Relaxed structures from a DFT study of interstitial H near the interface of HfO2 on Si(001)

They can include metastable forms and reference structures, such as a clean host or a free molecule. Learned potentials proposed many of the starting structures, and made any amorphous part.

A periodic cell (H5Hf39O90Si104, charge -1), relaxed in r2SCAN:
238
Lattice="10.8885 0 0 0 10.8885 0 -0.3885 -0.5417 31.6355" pbc="T T T"
O 1.31 9.364 0.148
O 1.189 4.185 0.245
Si 7.613 8.386 0.378
Si 0.142 10.497 0.396
Si 5.338 10.714 0.421
Si 2.39 3.098 0.532
Si 10.857 5.21 0.644
Si 7.419 3.186 0.728
Si 5.8 4.979 0.711
Si 2.37 8.235 0.689
Si 1.216 1.346 1.656
Si 9.303 9.489 1.682
Si 6.514 1.341 1.838
Si 9.286 4.04 1.908
Si 3.956 4.113 1.932
Si 6.649 6.806 1.878
Si 3.905 9.518 1.876
Si 1.12 6.762 1.971
Si 7.996 -0.011 3.108
Si 2.534 0.06 3.145
Si 10.707 2.619 3.135
Si 5.255 8.138 3.227
Si 10.605 8.169 3.191
Si 5.201 2.664 3.286
Si 2.569 5.455 3.274
Si 8.011 5.483 3.266
Si 9.342 1.317 4.539
Si 1.181 4.02 4.529
Si 6.647 9.52 4.528
Si 1.14 9.569 4.476
Si 3.862 1.32 4.632
Si 6.615 4.069 4.573
Si 3.894 6.813 4.63
Si 9.343 6.812 4.623
Si 5.279 -0.041 5.922
Si 10.687 -0.026 5.918
Si 7.997 2.694 5.907
Si 10.692 5.392 5.871
Si 2.506 8.247 5.852
Si 7.973 8.173 5.941
Si 2.512 2.699 5.953
Si 5.256 5.423 5.952
Si 0.956 7.018 7.074
Si 1.16 1.328 7.292
Si 6.648 1.317 7.296
Si 3.955 3.991 7.305
Si 9.367 4.046 7.275
Si 6.63 6.79 7.292
Si 3.905 9.495 7.279
Si 9.325 9.525 7.308
H 1.928 6.133 8.024
Si 2.554 -0.03 8.622
Si 10.711 2.694 8.646
Si 8.016 5.419 8.615
Si 5.25 8.123 8.64
Si 7.983 -0.026 8.671
Si 5.296 2.659 8.663
Si 10.653 8.182 8.666
Si 2.84 5.121 8.965
Si 3.897 1.309 10.014
Si 9.372 1.337 10.018
Si 6.666 4.066 9.981
Si 9.365 6.74 10.021
Si 1.223 9.485 9.987
Si 6.606 9.471 10.021
Si 1.178 3.96 10.103
Si 4.012 6.768 10.109
Si -0.117 -0.024 11.336
Si 8.033 2.737 11.343
Si 5.234 -0.059 11.376
Si 2.559 2.631 11.43
Si 5.346 5.372 11.415
Si 10.731 5.398 11.4
Si 2.57 8.136 11.361
Si 7.957 8.069 11.357
Si 6.594 1.408 12.624
Si 9.373 9.471 12.581
Si 3.96 4.003 12.739
Si 1.26 6.748 12.726
Si 1.215 1.277 12.821
Si 9.389 4.036 12.796
Si 6.666 6.701 12.833
Si 3.9 9.458 12.793
Si 8.006 0.023 13.797
Si 10.709 8.126 13.952
Si 5.289 2.672 14.144
Si 2.67 5.385 14.1
Si 5.242 8.059 14.143
Si 2.564 -0.074 14.213
Si -0.104 2.7 14.171
Si 8.038 5.343 14.224
Si 6.701 9.576 15.149
Si 9.255 1.296 15.296
Si 9.5 6.748 15.421
Si 1.139 9.384 15.441
Si 1.331 4.07 15.523
Si 3.981 1.279 15.577
Si 6.619 3.997 15.615
Si 3.945 6.698 15.643
Si 8.136 8.325 16.428
Si 10.345 10.582 16.553
Si 0.361 5.847 16.725
Si 2.006 7.591 16.671
Si 5.577 -0.036 16.752
Si 7.705 2.266 16.79
Si 2.935 2.948 16.897
Si 5.165 5.181 17.108
O 9.193 9.472 17.207
O 6.661 1.08 17.345
O 7.007 7.632 17.335
O 4.055 3.997 17.603
O 10.6 0.417 18.019
H 8.41 2.809 17.978
O 5.027 9.87 17.974
H 2.18 8.022 18.076
O 0 5.402 18.24
O 2.37 2.321 18.306
O 5.753 5.746 18.537
Hf 5.984 7.993 19.018
Hf 9.23 10.228 19.299
O 7.716 8.985 19.408
Hf 0.996 1.393 19.454
O 1.68 10.291 19.543
O 3.918 7.885 19.58
Hf 3.686 9.995 19.702
O 10.577 2.835 19.787
O 8.584 6.151 19.849
O 8.09 0.897 19.885
O 4.331 1.06 19.929
O 5.973 3.011 20.034
Hf 10.119 4.857 19.972
Hf 3.936 3.168 20.177
O 10.115 8.745 20.304
Hf 6.83 4.958 20.435
O 2.481 4.559 20.479
O 5.489 9.732 20.633
O 8.503 3.774 20.651
O 6.52 7.129 20.742
O 10.49 0.376 20.782
Hf 6.249 0.902 20.77
O 4.815 5.064 21.044
O 2.084 1.966 21.068
Hf 3.343 6.62 21.133
Hf 8.383 7.851 21.168
Hf 9.214 2.009 21.378
O 0.353 5.282 21.547
Hf 0.863 9.585 21.475
O 1.525 7.65 21.575
O 2.957 10.072 21.636
O 7.627 9.905 21.888
O 7.315 1.945 22.183
O 4.039 2.892 22.227
Hf 1.673 3.812 22.279
O 4.425 7.67 22.33
O 9.144 6.356 22.417
O 6.902 4.952 22.489
O 5.247 0.485 22.644
O -0.218 2.831 22.556
Hf 3.203 0.878 22.735
Hf 5.701 9.122 22.75
O 3.038 5.441 22.931
O 10.192 8.745 22.854
Hf 0.167 6.773 22.999
Hf 5.018 4.536 23.212
O 7.419 7.97 23.242
O 1.078 -0.236 23.26
O 9.229 0.777 23.398
O 2.046 2.267 23.684
Hf 8.626 9.764 23.713
Hf 7.84 6.016 24.014
Hf 0.215 1.49 24.088
Hf 6.789 1.496 24.093
O 0.87 5.052 24.062
O 1.646 7.741 24.341
O 5.984 3.253 24.391
O 6.678 10.364 24.428
O 3.309 -0.238 24.49
O 5.733 6 24.511
O 9.943 6.668 24.839
O 4.971 8.602 24.753
Hf 2.625 6.004 24.95
O 3.67 4.252 25.093
O 8.553 4.43 25.213
Hf 1.663 9.59 25.263
O 0.255 2.874 25.539
O 5.139 1.346 25.6
O 8.864 9.628 25.705
O 0.734 0.415 25.795
O 8.001 1.525 25.764
Hf 10.525 4.819 25.77
O 7.66 7.056 25.837
Hf 4.785 10.285 25.897
Hf 5.684 7.267 26.094
Hf 4.389 3.005 26.409
O 1.42 5.68 26.549
O 3.669 6.85 26.484
Hf 9.418 7.786 26.57
O 0.354 8.724 26.722
O 3.054 9.506 26.786
Hf 7.809 3.297 26.851
O 5.951 4.195 26.891
O 6.231 9.207 27.05
Hf 8.014 -0.128 27.313
O 2.515 2.705 27.341
Hf 0.487 1.841 27.36
O 9.785 3.398 27.358
O 9.899 6.007 27.511
O 4.502 0.331 27.943
O 9.824 0.512 27.86
O 7.104 1.707 28.021
Hf 2.357 6.694 28.123
O 6.126 6.742 28.108
O 8.908 8.913 28.214
O 1.438 0.239 28.551
O 7.835 4.333 28.741
O 3.689 5.298 28.663
Hf -0.067 9.738 28.696
O 4.742 2.957 28.756
Hf 3.124 9.951 28.817
Hf 5.867 4.898 28.88
Hf 10.105 4.646 29.023
O 1.637 8.483 28.999
O 0.54 2.994 29.089
O 6.935 -0.441 29.19
Hf 2.515 3.638 29.155
O 1.215 5.389 29.179
O 4.353 8.424 29.214
Hf 6.342 8.486 29.184
Hf 5.644 1.175 29.284
O 7.467 7.359 30.484
O 10.2 10.264 30.51
O 4.408 -0.041 30.626
O 2.782 2.451 30.738
O 5.343 4.864 30.784
H 7.223 2.297 30.877
O 9.768 5.151 30.905
H 2.634 7.013 31.169
O 6.061 9.022 31.552

A periodic cell (H5Hf39O90Si104, charge -1), relaxed in r2SCAN:
238
Lattice="10.8885 0 0 0 10.8885 0 -0.3885 -0.5417 31.6355" pbc="T T T"
O 1.235 4.197 0.239
O 1.365 9.375 0.156
Si 7.68 8.39 0.364
Si 0.186 10.496 0.4
Si 5.391 10.715 0.423
Si 2.429 3.101 0.527
Si 0.006 5.209 0.645
Si 7.477 3.184 0.735
Si 5.859 4.979 0.721
Si 2.42 8.236 0.688
Si 1.258 1.352 1.654
Si 9.353 9.489 1.691
Si 6.561 1.343 1.842
Si 9.34 4.035 1.926
Si 3.999 4.117 1.924
Si 6.753 6.8 1.873
Si 3.963 9.514 1.874
Si 1.164 6.763 1.967
Si 8.041 -0.014 3.113
Si 2.588 0.069 3.136
Si 10.753 2.615 3.156
Si 5.346 8.134 3.198
Si 10.656 8.163 3.204
Si 5.24 2.67 3.281
Si 2.604 5.453 3.272
Si 8.088 5.477 3.302
Si 9.377 1.305 4.549
Si 1.216 4.027 4.545
Si 6.699 9.518 4.536
Si 1.179 9.6 4.456
Si 3.9 1.331 4.634
Si 6.649 4.069 4.58
Si 3.988 6.807 4.573
Si 9.42 6.811 4.67
Si 2.679 8.328 5.736
Si 5.316 -0.035 5.922
Si 10.726 -0.032 5.927
Si 7.997 2.663 5.917
Si 10.716 5.333 5.934
Si 2.546 2.696 5.97
Si 5.291 5.423 5.957
Si 8.009 8.166 5.961
H 1.757 7.417 6.586
Si 1.176 1.325 7.305
Si 6.646 1.313 7.31
Si 9.349 4.015 7.286
Si 3.935 4.053 7.324
Si 6.645 6.792 7.307
Si 3.948 9.525 7.289
Si 9.375 9.514 7.324
Si 0.823 6.359 7.757
Si 2.552 -0.033 8.625
Si 8.016 5.42 8.625
Si 5.258 8.12 8.648
Si 7.996 -0.039 8.684
Si 5.284 2.669 8.667
Si 10.721 2.688 8.659
Si 10.657 8.146 8.742
Si 2.601 5.339 8.77
Si 3.891 1.299 10.023
Si 9.375 1.33 10.027
Si 6.657 4.076 9.988
Si 1.222 9.495 10.009
Si 6.596 9.479 10.035
Si 1.188 4 10.073
Si 9.331 6.741 10.06
Si 3.95 6.766 10.064
Si -0.131 -0.033 11.354
Si 5.227 -0.049 11.383
Si 2.537 2.609 11.431
Si 8.024 2.738 11.352
Si 5.302 5.376 11.398
Si 10.729 5.396 11.396
Si 2.56 8.129 11.384
Si 7.899 8.062 11.39
Si 6.579 1.414 12.63
Si 9.343 9.468 12.591
Si 3.93 4.002 12.735
Si 1.238 6.741 12.74
Si 1.188 1.275 12.833
Si 9.378 4.05 12.801
Si 6.599 6.702 12.844
Si 3.886 9.47 12.802
Si 7.985 0.027 13.803
Si 10.687 8.127 13.956
Si 5.269 2.675 14.138
Si 2.647 5.393 14.1
Si 2.54 -0.062 14.217
Si -0.126 2.705 14.177
Si 7.996 5.349 14.213
Si 5.207 8.062 14.163
Si 6.68 9.58 15.153
Si 9.234 1.301 15.302
Si 9.471 6.747 15.411
Si 1.116 9.39 15.441
Si 1.314 4.072 15.524
Si 3.966 1.282 15.577
Si 6.594 4.002 15.613
Si 3.914 6.702 15.655
Si 8.118 8.329 16.427
Si 10.327 10.586 16.552
Si 0.334 5.844 16.717
Si 1.971 7.589 16.674
Si 5.562 -0.03 16.754
Si 7.684 2.274 16.791
Si 2.919 2.948 16.899
Si 5.146 5.186 17.109
O 9.178 9.474 17.209
O 6.992 7.636 17.339
O 6.642 1.088 17.351
O 4.039 3.999 17.604
O 10.588 0.419 18.02
H 8.386 2.82 17.981
O 5.011 9.874 17.976
H 2.146 8.024 18.079
O -0.033 5.394 18.231
O 2.36 2.322 18.312
O 5.74 5.747 18.54
Hf 5.972 7.996 19.02
Hf 9.221 10.227 19.299
O 7.705 8.986 19.412
Hf 0.984 1.391 19.454
O 1.67 10.292 19.546
O 3.906 7.887 19.581
Hf 3.675 9.996 19.701
O 10.568 2.835 19.793
O 8.081 0.897 19.887
O 4.319 1.061 19.934
O 8.572 6.153 19.853
O 5.962 3.011 20.034
Hf 10.107 4.857 19.97
Hf 3.924 3.169 20.173
O 10.106 8.745 20.304
Hf 6.819 4.96 20.432
O 2.472 4.561 20.479
O 8.492 3.775 20.65
O 5.479 9.734 20.634
O 6.509 7.132 20.744
O 10.48 0.375 20.785
Hf 6.24 0.905 20.769
O 4.806 5.065 21.045
O 2.074 1.967 21.069
Hf 3.334 6.621 21.132
Hf 8.373 7.85 21.167
Hf 9.206 2.011 21.377
O 0.344 5.282 21.546
Hf 0.854 9.585 21.476
O 1.516 7.65 21.576
O 2.947 10.073 21.638
O 7.617 9.906 21.89
O 7.307 1.949 22.182
O 4.032 2.893 22.227
Hf 1.664 3.812 22.278
O 4.415 7.672 22.331
O 9.137 6.356 22.419
O 6.894 4.953 22.488
O 5.242 0.486 22.646
O -0.227 2.831 22.56
Hf 3.198 0.881 22.733
Hf 5.694 9.122 22.748
O 3.032 5.441 22.931
O 10.183 8.744 22.853
Hf 0.161 6.772 22.997
Hf 5.012 4.535 23.21
O 7.411 7.97 23.244
O 1.069 -0.24 23.267
O 9.219 0.778 23.399
O 2.039 2.265 23.683
Hf 8.619 9.764 23.712
Hf 7.833 6.017 24.013
Hf 0.208 1.489 24.089
Hf 6.788 1.498 24.091
O 0.866 5.052 24.062
O 1.643 7.742 24.343
O 5.98 3.254 24.392
O 6.673 10.366 24.433
O 3.307 -0.236 24.491
O 5.726 6.001 24.512
O 9.94 6.669 24.84
O 4.967 8.601 24.755
Hf 2.622 6.004 24.947
O 3.666 4.251 25.091
O 8.551 4.431 25.21
Hf 1.665 9.592 25.262
O 0.253 2.873 25.54
O 5.14 1.348 25.601
O 8.867 9.631 25.703
O 0.734 0.414 25.798
O 8.002 1.529 25.763
Hf 10.521 4.819 25.769
O 7.656 7.056 25.838
Hf 4.79 10.287 25.895
Hf 5.68 7.267 26.095
Hf 4.392 3.008 26.408
O 1.417 5.675 26.547
O 3.667 6.843 26.488
Hf 9.416 7.787 26.569
O 0.356 8.721 26.727
Hf 7.808 3.302 26.849
O 3.061 9.504 26.787
O 5.951 4.204 26.888
O 6.237 9.212 27.049
Hf 8.018 -0.119 27.308
O 2.516 2.71 27.343
Hf 0.489 1.842 27.361
O 9.784 3.399 27.358
O 9.897 6.009 27.511
O 4.504 0.338 27.944
O 9.828 0.513 27.864
O 7.107 1.716 28.019
Hf 2.345 6.687 28.119
O 6.125 6.747 28.111
O 8.906 8.916 28.212
O 1.444 0.237 28.55
O 7.836 4.34 28.74
O 3.685 5.306 28.684
Hf -0.061 9.737 28.69
O 4.745 2.967 28.754
Hf 3.135 9.946 28.812
Hf 5.866 4.903 28.88
Hf 10.098 4.644 29.024
O 1.649 8.478 28.997
O 0.538 2.991 29.093
O 6.947 -0.427 29.185
Hf 2.513 3.638 29.156
O 1.207 5.387 29.177
O 4.387 8.453 29.238
Hf 6.375 8.495 29.18
Hf 5.646 1.183 29.282
O 7.524 7.375 30.466
O 10.226 10.246 30.516
O 4.45 -0.024 30.644
O 2.804 2.441 30.728
O 5.388 4.87 30.796
H 7.286 2.304 30.886
O 9.783 5.139 30.915
H 2.677 7.016 31.163
O 6.115 9.022 31.558

A periodic cell (H5Hf39O90Si104, charge +1), relaxed in r2SCAN:
238
Lattice="10.8885 0 0 0 10.8885 0 -0.3885 -0.5417 31.6355" pbc="T T T"
O 1.351 9.343 0.156
O 1.213 4.143 0.276
Si 7.662 8.382 0.37
Si 0.175 10.467 0.384
Si 5.393 10.719 0.422
Si 2.424 3.063 0.522
Si -0.003 5.182 0.635
Si 7.474 3.17 0.72
Si 5.853 4.963 0.707
Si 2.414 8.206 0.66
Si 1.253 1.304 1.657
Si 9.349 9.467 1.688
Si 6.569 1.333 1.838
Si 3.954 9.486 1.848
Si 9.328 4.014 1.909
Si 3.998 4.092 1.908
Si 1.159 6.742 1.95
Si 6.719 6.787 1.878
Si 2.567 -0.012 3.139
Si 8.039 -0.028 3.103
Si 10.746 2.59 3.127
Si 2.608 5.433 3.245
Si 5.303 8.117 3.208
Si 10.651 8.143 3.191
Si 5.242 2.651 3.264
Si 8.087 5.47 3.268
Si 9.381 1.294 4.531
Si 1.207 4.016 4.502
Si 6.675 4.049 4.536
Si 1.177 9.516 4.509
Si 6.687 9.503 4.512
Si 3.905 1.276 4.583
Si 3.92 6.802 4.597
Si 9.406 6.797 4.645
Si 5.314 -0.059 5.906
Si 10.718 -0.045 5.918
Si 2.51 2.629 5.885
Si 8.031 2.678 5.895
Si 5.34 5.446 5.89
Si 10.77 5.38 5.92
Si 2.546 8.172 5.911
Si 8.006 8.162 5.935
Si 4.138 3.824 7.067
Si 1.172 1.319 7.298
Si 6.687 1.294 7.272
Si 9.375 4.049 7.264
Si 1.169 6.816 7.28
Si 6.656 6.799 7.298
Si 3.923 9.505 7.27
Si 9.36 9.505 7.31
H 3.262 4.674 8.083
Si 2.56 -0.029 8.622
Si 10.71 2.7 8.642
Si 8.029 5.428 8.615
Si 5.266 8.147 8.638
Si 8.011 -0.04 8.682
Si 5.344 2.627 8.674
Si 10.698 8.148 8.675
Si 2.344 5.643 8.928
Si 3.879 1.323 10.011
Si 9.364 1.356 10.022
Si 6.667 4.096 9.977
Si 9.347 6.765 10.035
Si 1.211 9.514 9.997
Si 6.603 9.498 10.03
Si 1.117 4.025 10.104
Si 3.967 6.843 10.105
Si -0.132 0.002 11.35
Si 5.224 -0.026 11.389
Si 2.551 2.683 11.415
Si 8.014 2.757 11.353
Si 5.308 5.394 11.397
Si 7.939 8.096 11.375
Si 2.549 8.19 11.409
Si 10.685 5.429 11.453
Si 6.579 1.435 12.635
Si 9.353 9.502 12.597
Si 3.936 4.041 12.746
Si 1.19 1.33 12.809
Si 9.341 4.062 12.825
Si 6.622 6.736 12.824
Si 1.236 6.78 12.75
Si 3.884 9.512 12.819
Si 7.984 0.052 13.817
Si 10.682 8.158 13.978
Si 5.272 2.701 14.148
Si 2.643 5.423 14.113
Si 2.537 -0.015 14.217
Si -0.133 2.733 14.183
Si 7.983 5.377 14.233
Si 5.214 8.092 14.157
Si 6.679 9.602 15.16
Si 9.233 1.326 15.313
Si 9.461 6.774 15.429
Si 1.115 9.428 15.447
Si 1.304 4.1 15.526
Si 3.961 1.317 15.579
Si 6.586 4.028 15.629
Si 3.917 6.735 15.655
Si 8.101 8.348 16.448
Si 10.318 -0.282 16.569
Si 0.332 5.872 16.731
Si 1.977 7.626 16.675
Si 5.547 -0.009 16.76
Si 7.679 2.298 16.806
Si 2.901 2.97 16.902
Si 5.132 5.212 17.12
O 9.172 9.49 17.201
O 6.633 1.111 17.335
O 6.955 7.655 17.324
O 4.014 4.031 17.573
O 10.575 0.436 18.025
H 8.385 2.84 17.992
O 4.988 9.895 17.958
H 2.16 8.055 18.078
O -0.02 5.415 18.235
O 2.336 2.32 18.285
O 5.724 5.764 18.541
Hf 5.963 8.004 19.048
Hf 9.218 10.235 19.315
O 7.711 8.982 19.4
Hf 0.984 1.401 19.472
O 1.659 10.295 19.536
O 3.896 7.889 19.573
Hf 3.662 10.001 19.706
O 10.563 2.842 19.786
O 8.564 6.15 19.837
O 8.075 0.904 19.879
O 4.321 1.061 19.928
O 5.968 3.017 20.02
Hf 10.101 4.86 19.979
Hf 3.937 3.169 20.215
O 10.109 8.743 20.297
Hf 6.822 4.956 20.449
O 2.474 4.555 20.484
O 5.482 9.722 20.612
O 8.495 3.778 20.664
O 10.476 0.379 20.787
Hf 6.237 0.894 20.77
O 6.51 7.132 20.755
O 2.08 1.969 21.072
O 4.808 5.059 21.055
Hf 3.325 6.615 21.135
Hf 8.382 7.851 21.171
Hf 9.198 2.01 21.387
O 0.343 5.28 21.544
Hf 0.848 9.578 21.476
O 1.513 7.646 21.575
O 2.94 10.072 21.632
O 7.621 9.899 21.876
O 7.294 1.945 22.179
O 4.05 2.874 22.243
Hf 1.653 3.811 22.286
O 4.408 7.671 22.324
O 9.132 6.347 22.407
O 6.895 4.941 22.495
O 5.238 0.461 22.64
O -0.231 2.828 22.56
Hf 3.194 0.867 22.745
Hf 5.695 9.108 22.746
O 10.173 8.736 22.841
O 3.03 5.435 22.93
Hf 0.154 6.769 22.997
Hf 5.012 4.529 23.224
O 7.415 7.968 23.244
O 1.063 -0.251 23.266
O 9.213 0.778 23.392
O 2.034 2.258 23.681
Hf 8.616 9.762 23.712
Hf 7.832 6.013 24.012
Hf 0.203 1.48 24.088
Hf 6.78 1.493 24.091
O 0.86 5.043 24.056
O 1.63 7.733 24.342
O 5.989 3.255 24.413
O 6.673 10.359 24.431
O 3.297 -0.252 24.491
O 5.721 5.999 24.508
O 4.966 8.592 24.746
O 9.929 6.66 24.833
Hf 2.615 5.996 24.943
O 3.661 4.243 25.083
O 8.545 4.423 25.204
Hf 1.656 9.581 25.259
O 0.248 2.862 25.539
O 5.124 1.338 25.579
O 8.871 9.621 25.7
O 0.724 0.401 25.797
O 7.997 1.519 25.758
Hf 10.513 4.804 25.76
O 7.647 7.043 25.841
Hf 4.79 10.277 25.884
Hf 5.67 7.258 26.091
Hf 4.384 2.998 26.397
O 1.407 5.655 26.539
O 3.657 6.831 26.487
Hf 9.405 7.773 26.565
O 0.351 8.706 26.737
Hf 7.794 3.297 26.835
O 3.061 9.481 26.78
O 5.935 4.2 26.89
O 6.235 9.205 27.043
Hf 8.013 -0.123 27.299
O 2.508 2.699 27.336
Hf 0.48 1.829 27.358
O 9.771 3.382 27.354
O 9.893 5.993 27.505
O 4.495 0.332 27.929
O 9.823 0.496 27.864
O 7.096 1.712 28.006
Hf 2.317 6.663 28.106
O 6.113 6.741 28.109
O 8.891 8.898 28.212
O 1.437 0.22 28.55
O 7.824 4.333 28.737
O 3.669 5.3 28.684
Hf -0.066 9.72 28.675
O 4.731 2.962 28.758
Hf 3.128 9.926 28.785
Hf 5.855 4.897 28.869
Hf 10.083 4.625 29.011
O 1.654 8.459 28.998
O 0.53 2.976 29.092
Hf 2.507 3.624 29.145
O 6.946 -0.429 29.182
O 1.193 5.367 29.18
Hf 6.394 8.491 29.16
Hf 5.634 1.173 29.262
O 4.419 8.488 29.275
O 7.511 7.359 30.484
O 10.212 10.226 30.513
O 4.464 0.005 30.669
O 2.791 2.423 30.728
O 5.371 4.861 30.795
H 7.311 2.289 30.884
O 9.774 5.112 30.915
H 2.668 6.978 31.142
O 6.127 9.032 31.595

A periodic cell (H5Hf39O90Si104, charge +1), relaxed in r2SCAN:
238
Lattice="10.8885 0 0 0 10.8885 0 -0.3885 -0.5417 31.6355" pbc="T T T"
O 1.351 9.348 0.15
O 1.199 4.137 0.271
Si 7.655 8.38 0.361
Si 0.174 10.471 0.379
Si 5.386 10.717 0.414
Si 2.415 3.063 0.52
Si 10.877 5.181 0.631
Si 7.471 3.172 0.716
Si 5.845 4.961 0.702
Si 2.418 8.217 0.657
Si 1.247 1.305 1.659
Si 9.345 9.467 1.675
Si 6.563 1.331 1.826
Si 9.32 4.017 1.912
Si 3.992 4.092 1.905
Si 1.166 6.739 1.934
Si 6.712 6.787 1.87
Si 3.947 9.501 1.855
Si 8.037 -0.025 3.089
Si 10.742 2.594 3.129
Si 2.565 0.007 3.156
Si 2.602 5.432 3.244
Si 5.297 8.117 3.197
Si 10.661 8.146 3.166
Si 5.23 2.636 3.253
Si 8.065 5.465 3.27
Si 9.373 1.292 4.525
Si 1.21 4.008 4.509
Si 6.65 4.033 4.532
Si 1.171 9.516 4.503
Si 6.671 9.515 4.494
Si 3.887 1.307 4.61
Si 3.921 6.808 4.591
Si 9.423 6.787 4.613
Si 5.315 -0.039 5.902
Si 10.714 -0.043 5.912
Si 2.538 2.689 5.938
Si 8.021 2.674 5.888
Si 5.244 5.359 5.887
Si 10.78 5.387 5.911
Si 2.52 8.15 5.904
Si 8.053 8.203 5.88
Si 6.869 6.572 7.043
Si 9.416 4.007 7.243
Si 3.877 9.54 7.233
Si 1.172 1.329 7.278
Si 6.649 1.335 7.279
Si 3.904 4.042 7.317
Si 1.204 6.77 7.298
Si 9.37 9.508 7.321
H 6.025 7.382 8.114
Si 2.541 -0.007 8.625
Si 10.734 2.683 8.649
Si 8.085 5.361 8.619
Si 7.995 -0.014 8.666
Si 5.28 2.68 8.655
Si 2.549 5.417 8.677
Si 10.721 8.128 8.659
Si 5.036 8.354 8.874
Si 3.882 1.334 10.014
Si 9.361 1.359 10.018
Si 1.175 4.048 10.039
Si 6.648 4.085 9.969
Si 9.356 6.767 10.019
Si 1.204 9.511 9.991
Si 3.869 6.755 10.102
Si 6.624 9.559 10.086
Si -0.138 0 11.344
Si 8.012 2.763 11.347
Si 5.209 0.005 11.422
Si 2.537 2.686 11.402
Si 5.311 5.404 11.39
Si 10.712 5.416 11.409
Si 7.939 8.084 11.372
Si 2.521 8.172 11.406
Si 6.58 1.458 12.649
Si 9.348 9.5 12.592
Si 3.932 4.041 12.733
Si 1.187 1.33 12.8
Si 9.357 4.067 12.799
Si 6.617 6.736 12.824
Si 1.214 6.773 12.75
Si 3.872 9.495 12.809
Si 7.98 0.053 13.813
Si 10.67 8.156 13.977
Si 2.639 5.423 14.103
Si 2.531 -0.021 14.206
Si -0.135 2.732 14.172
Si 5.264 2.714 14.151
Si 7.99 5.374 14.217
Si 5.209 8.092 14.155
Si 6.673 9.604 15.155
Si 9.231 1.327 15.306
Si 9.453 6.771 15.428
Si 1.109 9.426 15.44
Si 1.302 4.098 15.518
Si 3.954 1.314 15.571
Si 6.589 4.034 15.623
Si 3.912 6.732 15.649
Si 8.094 8.348 16.443
Si 10.313 -0.282 16.563
Si 0.329 5.869 16.725
Si 1.972 7.625 16.669
Si 5.541 -0.007 16.754
Si 7.676 2.298 16.799
Si 2.898 2.969 16.895
Si 5.131 5.213 17.113
O 9.165 9.49 17.195
O 6.627 1.113 17.327
O 6.946 7.657 17.317
O 4.016 4.027 17.561
O 10.57 0.434 18.019
H 8.382 2.838 17.985
O 4.983 9.897 17.952
H 2.153 8.055 18.072
O -0.022 5.412 18.229
O 2.333 2.322 18.281
O 5.718 5.764 18.536
Hf 5.958 8.004 19.044
Hf 9.214 10.234 19.309
O 7.707 8.981 19.393
Hf 0.98 1.401 19.465
O 1.654 10.295 19.529
O 3.891 7.889 19.568
Hf 3.657 10.001 19.699
O 10.558 2.841 19.78
O 8.56 6.15 19.831
O 8.07 0.903 19.873
O 4.317 1.061 19.922
O 5.963 3.016 20.014
Hf 10.096 4.86 19.973
Hf 3.932 3.168 20.209
O 10.105 8.742 20.291
Hf 6.817 4.955 20.443
O 2.469 4.555 20.478
O 5.477 9.721 20.605
O 8.49 3.778 20.659
O 6.506 7.131 20.749
O 10.471 0.378 20.781
Hf 6.233 0.893 20.764
O 4.803 5.058 21.049
O 2.076 1.969 21.066
Hf 3.32 6.614 21.129
Hf 8.377 7.851 21.165
Hf 9.193 2.01 21.381
O 0.339 5.28 21.538
Hf 0.844 9.577 21.47
O 1.508 7.646 21.57
O 2.935 10.071 21.626
O 7.617 9.899 21.87
O 7.289 1.944 22.173
O 4.045 2.873 22.237
Hf 1.649 3.811 22.281
O 4.403 7.671 22.318
O 9.128 6.346 22.401
O 6.89 4.941 22.489
O 5.233 0.46 22.634
O -0.236 2.828 22.554
Hf 3.189 0.866 22.739
Hf 5.69 9.107 22.739
O 10.169 8.736 22.836
O 3.025 5.435 22.924
Hf 0.149 6.768 22.992
Hf 5.008 4.528 23.218
O 7.411 7.968 23.238
O 1.059 -0.251 23.26
O 9.208 0.777 23.386
O 2.029 2.258 23.676
Hf 8.611 9.761 23.707
Hf 7.827 6.012 24.006
Hf 0.198 1.48 24.082
Hf 6.775 1.492 24.085
O 0.855 5.043 24.051
O 1.626 7.732 24.336
O 5.986 3.255 24.406
O 6.668 10.358 24.425
O 3.292 -0.253 24.485
O 5.717 5.998 24.502
O 4.961 8.591 24.74
O 9.925 6.66 24.828
Hf 2.61 5.995 24.938
O 3.656 4.241 25.078
O 8.54 4.422 25.198
Hf 1.651 9.58 25.253
O 0.243 2.861 25.534
O 5.119 1.338 25.572
O 8.865 9.62 25.695
O 0.719 0.401 25.791
O 7.993 1.518 25.752
Hf 10.507 4.804 25.755
O 7.642 7.043 25.836
Hf 4.785 10.276 25.877
Hf 5.665 7.257 26.085
Hf 4.378 2.996 26.392
O 1.402 5.654 26.535
O 3.652 6.83 26.482
Hf 9.4 7.772 26.56
O 0.346 8.706 26.73
Hf 7.789 3.296 26.829
O 3.056 9.48 26.773
O 5.929 4.198 26.885
O 6.23 9.204 27.037
Hf 8.008 -0.124 27.294
O 2.503 2.699 27.331
O 9.765 3.382 27.348
Hf 0.475 1.829 27.352
O 9.888 5.992 27.5
O 4.49 0.332 27.922
O 9.818 0.496 27.858
O 7.09 1.71 28
Hf 2.313 6.663 28.102
O 6.108 6.74 28.103
O 8.887 8.898 28.207
O 1.432 0.22 28.542
O 7.818 4.332 28.731
O 3.664 5.299 28.679
Hf -0.071 9.72 28.669
O 4.726 2.96 28.754
Hf 3.122 9.926 28.778
Hf 5.849 4.896 28.863
Hf 10.077 4.624 29.005
O 1.648 8.459 28.992
O 0.525 2.976 29.085
Hf 2.502 3.623 29.141
O 6.941 -0.43 29.176
O 1.188 5.367 29.177
Hf 6.387 8.489 29.153
Hf 5.629 1.172 29.256
O 4.411 8.484 29.265
O 7.505 7.357 30.475
O 10.211 10.23 30.507
O 4.456 0.001 30.66
O 2.783 2.425 30.725
O 5.365 4.86 30.79
H 7.308 2.291 30.88
O 9.764 5.108 30.91
H 2.686 6.999 31.14
O 6.116 9.025 31.587
